Relaxed structures from a DFT study of these cases:
- cleavage on the (110) plane of GaSb (F-43m)
- the (110) surface of GaSb (F-43m); cut between atomic planes 2.17 Å apart, with Ga and Sb outermost on both sides

They can include metastable forms, forms that only their symmetry keeps from distorting, and reference structures, such as a clean host or a free molecule. Many lattices were held, and may come from another functional. Learned potentials proposed many of the starting structures, and made any amorphous part.

A slab (9 Ga and 9 Sb atoms), relaxed in r2SCAN with the first 6 atoms held:
18
Lattice="4.3383 0 0 0 6.1352 0 0 0 29.9" pbc="T T F"
Ga 2.169 3.068 12.757
Sb 0 4.601 12.757
Ga 0 0 14.927
Sb 2.169 1.534 14.927
Ga 2.169 3.068 17.096
Sb 0 4.601 17.096
Sb 2.177 1.731 5.986
Ga 0.007 0.453 6.757
Ga 2.182 3.04 8.326
Sb 0.012 4.583 8.448
Ga 0.001 0.019 10.61
Sb 2.17 1.556 10.562
Ga 0.007 0.019 19.244
Sb 2.175 1.556 19.291
Sb 0.009 4.588 21.409
Ga 2.179 3.046 21.521
Ga 0.006 0.463 23.094
Sb 2.176 1.742 23.865
